Relaxed structures: I4/mcm CuAl2(110) on Pm-3m HfIr3(111)

4 cells of CuAl2(110) on 3 of HfIr3(111), with [1-11] along [1-21]; the film is strained by +0.4% and −1.7% in the plane and +0.6% along its normal. The learned potential PET-MAD placed the film on the substrate, for up to three pairs of terminations. DFT then relaxed up to 6 Å on each side of the interface, with the rest of the substrate held and the rest of the film rigid, and the same atoms of each slab alone.

The interface (48 Al, 24 Cu, 18 Hf and 54 Ir atoms), relaxed in r2SCAN+rVV10:
144
Lattice="0 9.6167 0 -8.3283 -4.8083 0 0 0 38.4" pbc="T T F"
Ir -8.327 -3.205 7.108
Ir -6.945 -0.809 7.108
Ir -4.165 -0.805 7.108
Hf -8.326 1.599 7.133
Ir -5.551 1.603 7.108
Hf -2.774 1.599 7.133
Ir -6.941 4.003 7.108
Ir -4.169 3.999 7.108
Ir -1.388 4.003 7.108
Hf -5.55 6.407 7.133
Ir -2.775 6.412 7.108
Ir -1.393 8.808 7.108
Ir -6.938 -4.003 9.325
Ir -5.554 -1.608 9.323
Hf -2.782 -1.6 9.311
Ir -6.942 0.802 9.324
Ir -4.161 0.806 9.325
Ir -1.39 0.802 9.324
Hf -5.558 3.208 9.311
Ir -2.778 3.201 9.323
Hf -0.006 3.208 9.311
Ir -4.166 5.61 9.324
Ir -1.385 5.614 9.325
Ir -0.002 8.009 9.323
Ir -6.94 -2.404 11.595
Ir -4.164 -2.404 11.595
Hf -5.552 0 11.595
Ir -2.776 0 11.595
Hf 0 0 11.595
Ir -6.94 2.404 11.595
Ir -4.164 2.404 11.595
Ir -1.388 2.404 11.595
Ir -5.552 4.808 11.595
Hf -2.776 4.808 11.595
Ir 0 4.808 11.595
Ir -1.388 7.213 11.595
Hf -8.324 1.602 13.834
Hf -2.773 1.6 13.835
Hf -5.546 6.411 13.832
Ir -8.324 -3.197 13.872
Ir -6.943 -0.809 13.875
Ir -4.157 -0.803 13.874
Ir -5.548 1.609 13.874
Ir -6.931 4.003 13.871
Ir -4.167 4.002 13.872
Ir -1.38 4.002 13.874
Ir -2.771 6.417 13.876
Ir -1.39 8.81 13.876
Ir -5.543 -1.614 16.113
Ir -6.952 0.808 16.119
Ir -4.143 0.808 16.12
Ir -1.39 0.807 16.122
Ir -8.318 3.195 16.112
Ir -2.769 3.186 16.112
Ir -6.916 5.615 16.101
Ir -4.167 5.617 16.122
Ir -1.365 5.613 16.117
Hf -8.317 -1.604 16.202
Hf -5.539 3.203 16.201
Hf -2.769 8.009 16.172
Hf -5.571 0.016 18.21
Hf -8.283 4.824 18.22
Hf -2.763 4.771 18.209
Ir -6.897 -2.436 18.471
Ir -8.31 0.038 18.55
Ir -2.763 0.005 18.472
Ir -6.971 2.391 18.465
Ir -1.41 2.367 18.469
Ir -5.547 4.843 18.464
Ir -4.163 7.199 18.515
Ir -1.368 7.205 18.465
Ir -4.111 2.393 18.562
Al -5.593 3.208 20.347
Al -0.008 3.155 20.343
Al -5.572 -1.679 20.475
Al -4.146 0.802 20.478
Al -1.409 0.771 20.474
Al -4.239 5.617 20.473
Al -1.368 5.619 20.473
Al -2.78 7.998 20.515
Al -0.029 7.994 20.468
Al -6.98 0.77 20.925
Al -2.81 3.175 20.91
Al -6.998 5.563 20.957
Cu -5.019 -0.363 22.44
Cu -2.817 5.433 22.427
Cu -7.011 -1.729 22.462
Cu -2.826 0.697 22.481
Cu -0.827 2.036 22.465
Cu -6.975 3.073 22.46
Cu -5.006 4.406 22.465
Cu -0.802 6.809 22.481
Al -4.846 2.009 23.136
Al -0.672 4.404 23.132
Al -4.828 6.816 23.072
Al -0.698 9.206 23.121
Al -3.594 -0.502 24.547
Al -6.414 -0.422 24.544
Al -6.418 4.388 24.545
Al -2.247 6.774 24.529
Al -7.757 -2.902 24.558
Al -7.748 1.899 24.564
Al -2.258 1.992 24.552
Al -3.593 4.306 24.554
Al -5.038 -2.868 25.864
Al -0.874 -0.464 25.864
Al -5.038 1.94 25.864
Al -0.874 4.345 25.864
Cu -7.12 -1.665 26.647
Cu -5.037 -0.462 26.647
Cu -2.955 0.74 26.647
Cu -0.873 1.942 26.647
Cu -7.12 3.144 26.647
Cu -5.037 4.346 26.647
Cu -2.955 5.548 26.647
Cu -0.873 6.75 26.647
Al -7.12 -4.068 27.413
Al -2.955 -1.664 27.413
Al -7.12 0.74 27.413
Al -2.955 3.144 27.413
Al -5.723 -1.687 28.747
Al -1.559 0.717 28.747
Al -4.359 0.761 28.746
Al -5.723 3.122 28.747
Al -0.195 3.166 28.746
Al -1.559 5.526 28.747
Al -4.359 5.57 28.746
Al -0.195 7.974 28.746
Al -7.122 -4.072 30.138
Al -2.958 -1.668 30.138
Al -7.122 0.737 30.138
Al -2.958 3.141 30.138
Cu -7.122 -1.667 30.86
Cu -5.039 -0.465 30.861
Cu -2.958 0.737 30.86
Cu -0.875 1.939 30.861
Cu -7.122 3.141 30.86
Cu -5.039 4.343 30.861
Cu -2.958 5.545 30.86
Cu -0.875 6.747 30.861
Al -5.041 -2.869 31.304
Al -0.877 -0.464 31.304
Al -5.041 1.94 31.304
Al -0.877 4.344 31.304

The strained slab of I4/mcm CuAl2(110) alone (48 Al and 24 Cu atoms), relaxed in r2SCAN+rVV10:
72
Lattice="0 9.6167 0 -8.3283 -4.8083 0 0 0 25.6" pbc="T T F"
Al -5.703 -1.714 7.286
Al -4.361 0.72 7.286
Al -1.539 0.69 7.286
Al -5.703 3.094 7.286
Al -0.197 3.125 7.286
Al -4.361 5.529 7.286
Al -1.539 5.498 7.286
Al -0.197 7.933 7.286
Al -7.114 -4.103 8.526
Al -2.95 -1.699 8.525
Al -7.114 0.705 8.525
Al -2.95 3.11 8.525
Cu -7.114 -1.699 9.433
Cu -5.032 -0.497 9.442
Cu -2.95 0.705 9.433
Cu -0.868 1.907 9.442
Cu -7.114 3.11 9.433
Cu -5.032 4.311 9.441
Cu -2.95 5.514 9.433
Cu -0.868 6.716 9.442
Al -5.032 -2.901 10.123
Al -0.868 -0.497 10.123
Al -5.032 1.907 10.123
Al -0.868 4.312 10.123
Al -7.779 -2.943 11.55
Al -6.444 -0.458 11.552
Al -3.615 -0.539 11.55
Al -7.779 1.866 11.55
Al -2.28 1.947 11.552
Al -3.615 4.27 11.55
Al -6.444 4.351 11.552
Al -2.28 6.755 11.552
Al -5.027 1.904 12.871
Al -0.863 4.308 12.871
Al -5.027 6.712 12.871
Al -0.863 9.117 12.871
Cu -7.109 -1.701 13.654
Cu -5.027 -0.499 13.653
Cu -2.945 0.703 13.654
Cu -0.863 1.905 13.653
Cu -7.109 3.107 13.654
Cu -5.027 4.309 13.653
Cu -2.945 5.511 13.654
Cu -0.863 6.714 13.653
Al -7.109 -4.105 14.42
Al -2.945 -1.701 14.42
Al -7.109 0.703 14.42
Al -2.945 3.108 14.42
Al -5.712 -1.723 15.753
Al -4.349 0.725 15.753
Al -1.548 0.681 15.753
Al -5.712 3.085 15.753
Al -0.185 3.129 15.753
Al -4.349 5.533 15.753
Al -1.548 5.489 15.753
Al -0.185 7.937 15.753
Al -7.112 0.7 17.145
Al -2.948 3.104 17.145
Al -7.112 5.508 17.145
Al -2.948 7.913 17.145
Cu -7.112 -1.704 17.866
Cu -5.029 -0.502 17.867
Cu -2.948 0.701 17.866
Cu -0.865 1.903 17.867
Cu -7.112 3.105 17.866
Cu -5.029 4.307 17.867
Cu -2.948 5.509 17.866
Cu -0.865 6.711 17.867
Al -5.031 -2.905 18.311
Al -0.867 -0.501 18.311
Al -5.031 1.903 18.311
Al -0.867 4.307 18.311

The interface (48 Al, 24 Cu, 18 Hf and 54 Ir atoms), relaxed in r2SCAN+rVV10:
144
Lattice="0 9.6167 0 -8.3283 -4.8083 0 0 0 38.4" pbc="T T F"
Ir -8.327 -3.205 7.082
Ir -6.945 -0.809 7.081
Ir -4.165 -0.805 7.081
Hf -8.326 1.599 7.107
Ir -5.551 1.603 7.082
Hf -2.774 1.599 7.107
Ir -6.941 4.003 7.081
Ir -4.169 3.999 7.081
Ir -1.388 4.003 7.081
Hf -5.55 6.407 7.107
Ir -2.775 6.412 7.082
Ir -1.393 8.808 7.081
Ir -6.938 -4.003 9.298
Ir -5.554 -1.608 9.297
Hf -2.782 -1.6 9.284
Ir -6.942 0.802 9.298
Ir -4.161 0.806 9.298
Ir -1.39 0.802 9.298
Hf -5.558 3.208 9.284
Ir -2.778 3.201 9.297
Hf -0.006 3.208 9.284
Ir -4.166 5.61 9.298
Ir -1.385 5.614 9.298
Ir -0.002 8.009 9.297
Ir -6.94 -2.404 11.568
Ir -4.164 -2.404 11.568
Hf -5.552 0 11.568
Ir -2.776 0 11.568
Hf 0 0 11.568
Ir -6.94 2.404 11.568
Ir -4.164 2.404 11.568
Ir -1.388 2.404 11.568
Ir -5.552 4.808 11.568
Hf -2.776 4.808 11.568
Ir 0 4.808 11.568
Ir -1.388 7.213 11.568
Ir -6.939 -0.808 13.84
Ir -4.155 -0.805 13.845
Hf -8.322 1.61 13.803
Ir -5.554 1.605 13.84
Hf -2.766 1.601 13.8
Ir -4.168 4.006 13.841
Ir -1.385 4.004 13.838
Hf -5.557 6.405 13.797
Ir -2.77 6.42 13.843
Ir -8.327 -3.204 13.86
Ir -6.936 4.005 13.858
Ir -1.389 8.813 13.871
Ir -5.57 -1.643 16.077
Ir -6.947 0.828 16.098
Ir -4.128 0.79 16.059
Ir -1.386 0.801 16.126
Ir -8.322 3.208 16.128
Hf -5.512 3.176 16.118
Ir -2.752 3.185 16.086
Hf -0.004 3.244 16.121
Ir -6.945 5.601 16.136
Ir -4.207 5.612 16.086
Ir -1.379 5.638 16.057
Hf -2.792 7.998 16.189
Hf -5.493 -0.056 18.168
Hf -2.791 4.876 18.168
Ir -6.957 -2.381 18.345
Ir -5.535 4.77 18.346
Ir -2.762 0.128 18.358
Ir -6.914 2.402 18.351
Ir -1.385 2.417 18.355
Hf -8.307 4.815 18.392
Ir -1.266 7.153 18.355
Ir -8.299 -0.004 19.139
Ir -4.16 2.423 19.143
Ir -4.146 7.221 19.059
Al -6.152 6.058 20.327
Al -2.134 8.378 20.278
Al -6.261 1.266 20.453
Al -2.026 3.555 20.454
Cu -8.276 -2.454 20.629
Cu -6.254 3.663 20.636
Cu -6.252 -1.163 20.683
Cu -4.161 0.036 20.683
Cu -2.034 1.151 20.684
Cu -4.125 4.78 20.683
Cu -2.044 5.988 20.686
Cu -0.017 7.265 20.679
Al -8.305 4.812 21.646
Al -4.138 7.222 21.638
Al -8.309 0.008 21.674
Al -4.138 2.408 21.677
Al -6.895 -2.43 22.846
Al -6.935 2.433 22.845
Al -1.343 2.392 22.843
Al -5.543 4.861 22.846
Al -5.537 0.028 22.853
Al -2.745 -0.039 22.855
Al -2.74 4.8 22.853
Al -1.397 7.253 22.854
Al -8.301 0.014 24.296
Al -4.132 2.415 24.304
Al -8.295 4.822 24.276
Al -4.13 7.228 24.272
Cu -8.3 -2.39 24.972
Cu -6.214 -1.194 24.964
Cu -4.136 0.012 24.984
Cu -2.05 1.211 24.963
Cu -8.299 2.417 24.975
Cu -6.216 3.619 24.961
Cu -4.135 4.823 24.975
Cu -2.055 6.023 24.972
Al -6.216 1.213 25.757
Al -2.052 3.618 25.757
Al -6.216 6.022 25.757
Al -2.052 8.426 25.757
Al -4.809 -1.23 27.083
Al -7.634 -1.146 27.081
Al -0.644 1.175 27.083
Al -3.47 1.258 27.081
Al -4.809 3.579 27.083
Al -7.634 3.662 27.081
Al -0.644 5.983 27.083
Al -3.47 6.067 27.081
Al -6.227 -3.592 28.473
Al -2.062 -1.188 28.473
Al -6.227 1.216 28.473
Al -2.062 3.62 28.473
Cu -8.306 -2.389 29.191
Cu -6.223 -1.187 29.19
Cu -4.141 0.015 29.191
Cu -2.059 1.217 29.19
Cu -8.306 2.419 29.191
Cu -6.223 3.621 29.19
Cu -4.141 4.824 29.191
Cu -2.059 6.026 29.19
Al -8.307 -4.795 30.085
Al -4.143 -2.391 30.085
Al -8.307 0.013 30.085
Al -4.143 2.418 30.085
Al -6.906 -2.41 31.339
Al -5.541 0.032 31.339
Al -2.742 -0.006 31.339
Al -6.906 2.398 31.339
Al -1.376 2.436 31.339
Al -5.541 4.84 31.339
Al -2.742 4.802 31.339
Al -1.376 7.245 31.339

The strained slab of I4/mcm CuAl2(110) alone (48 Al and 24 Cu atoms), relaxed in r2SCAN+rVV10:
72
Lattice="0 9.6167 0 -8.3283 -4.8083 0 0 0 25.6" pbc="T T F"
Al -6.224 1.211 7.22
Al -2.06 3.615 7.22
Al -6.224 6.02 7.219
Al -2.06 8.424 7.22
Cu -8.306 -2.395 7.713
Cu -6.224 -1.193 7.709
Cu -4.142 0.009 7.714
Cu -2.06 1.211 7.708
Cu -8.306 2.413 7.713
Cu -6.224 3.615 7.708
Cu -4.142 4.817 7.714
Cu -2.06 6.019 7.708
Al -8.306 0.009 8.444
Al -4.142 2.413 8.444
Al -8.306 4.817 8.444
Al -4.142 7.221 8.445
Al -6.894 -2.417 9.83
Al -5.554 0.031 9.83
Al -2.731 -0.012 9.83
Al -6.895 2.393 9.829
Al -1.388 2.434 9.829
Al -5.553 4.839 9.83
Al -2.729 4.795 9.83
Al -1.39 7.243 9.83
Al -8.305 0.009 11.174
Al -4.141 2.413 11.174
Al -8.305 4.817 11.174
Al -4.141 7.222 11.175
Cu -8.305 -2.396 11.949
Cu -6.223 -1.193 11.947
Cu -4.141 0.009 11.949
Cu -2.059 1.211 11.947
Cu -8.305 2.413 11.949
Cu -6.223 3.615 11.947
Cu -4.141 4.817 11.949
Cu -2.059 6.019 11.947
Al -6.222 1.21 12.727
Al -2.058 3.615 12.727
Al -6.222 6.019 12.727
Al -2.058 8.423 12.727
Al -4.814 -1.232 14.053
Al -7.64 -1.149 14.05
Al -0.65 1.172 14.053
Al -3.475 1.255 14.05
Al -4.814 3.576 14.053
Al -7.64 3.659 14.05
Al -0.65 5.98 14.053
Al -3.475 6.064 14.05
Al -6.232 -3.595 15.442
Al -2.068 -1.191 15.442
Al -6.232 1.213 15.442
Al -2.068 3.617 15.442
Cu -8.311 -2.392 16.161
Cu -6.229 -1.19 16.16
Cu -4.147 0.012 16.161
Cu -2.065 1.214 16.16
Cu -8.311 2.417 16.161
Cu -6.229 3.619 16.16
Cu -4.147 4.821 16.161
Cu -2.065 6.023 16.16
Al -8.313 -4.798 17.055
Al -4.149 -2.394 17.055
Al -8.313 0.01 17.055
Al -4.149 2.415 17.055
Al -6.912 -2.413 18.309
Al -5.546 0.029 18.309
Al -2.748 -0.009 18.309
Al -6.912 2.395 18.309
Al -1.382 2.433 18.309
Al -5.546 4.838 18.309
Al -2.748 4.8 18.309
Al -1.382 7.242 18.309
